Relaxed point defects in SrTiO3 (I4/mcm)

Each is one defect in a periodic cell, named by the atoms that it adds and removes. Nearby atoms may have rearranged, and its site needn't be the most stable one. Unless it was free, the lattice is the bulk crystal's, which may come from another functional.

O in place of one Sr atom (O37Sr11Ti12, charge +1, atomic moments summing to 0.9 μB), loosely relaxed in r2SCAN:
60
Lattice="2.7591 -8.2772 3.9134 -8.2772 -2.7591 3.9134 -2.7591 -8.2772 -3.9134" pbc="T T T"
Sr -2.776 -10.996 -1.989
O -2.775 -8.431 -1.957
Sr -5.551 -8.35 -1.932
Ti -2.906 -13.701 -0.184
O -1.503 -12.305 -0.198
O -6.968 -12.355 -0.114
Ti -2.764 -8.232 -0.058
Ti -0.064 -11.09 0.047
Ti -5.577 -10.972 -0.018
O -9.538 -9.76 0.018
O -6.833 -9.58 -0.013
O -1.31 -9.6 0.017
O -1.386 -6.871 -0.044
Ti -2.788 -2.835 -0.03
O -4.223 -12.5 0.085
O -4.068 -9.725 0.094
O -4.217 -6.991 0.102
Ti -5.533 -5.548 0.146
O -1.268 -4.032 0.062
O -4.119 -4.151 0.17
O -1.218 -14.909 0.315
O -1.055 -14.324 1.593
O -5.582 -16.603 1.947
O -2.331 -13.788 1.882
O -8.217 -13.696 1.944
Sr -0.029 -8.342 1.876
O -8.134 -8.165 1.921
Sr -2.799 -5.539 1.882
Sr -5.607 -13.786 1.983
O -5.603 -11.076 1.955
Sr -8.297 -11.028 1.975
Sr -2.765 -10.977 1.957
O -0.067 -11.046 1.962
Sr -5.505 -8.313 1.967
O -2.668 -8.223 1.984
O -0.033 -5.663 1.95
O -5.637 -5.596 1.967
O -2.671 -2.706 1.976
O -4.155 -15.089 3.714
O -6.934 -15.188 3.843
O -4.062 -12.385 3.81
O 1.291 -9.503 3.84
Ti -8.326 -8.266 3.781
Ti -5.621 -16.553 3.893
Ti -5.565 -11.033 3.878
O -6.944 -9.694 3.868
O -1.425 -9.717 3.937
O -4.172 -9.613 3.851
Ti -2.731 -8.309 3.897
O -4.062 -6.829 3.902
O -6.973 -4.226 3.861
Ti -8.19 -2.864 3.916
O -6.836 -12.459 4
O -6.83 -6.962 4.03
Ti -5.487 -5.564 3.978
O -1.244 -6.95 4.051
Sr -5.595 -13.827 5.846
Sr -5.504 -8.273 5.826
Sr -2.766 -11.017 5.853
O -5.548 -10.89 5.907
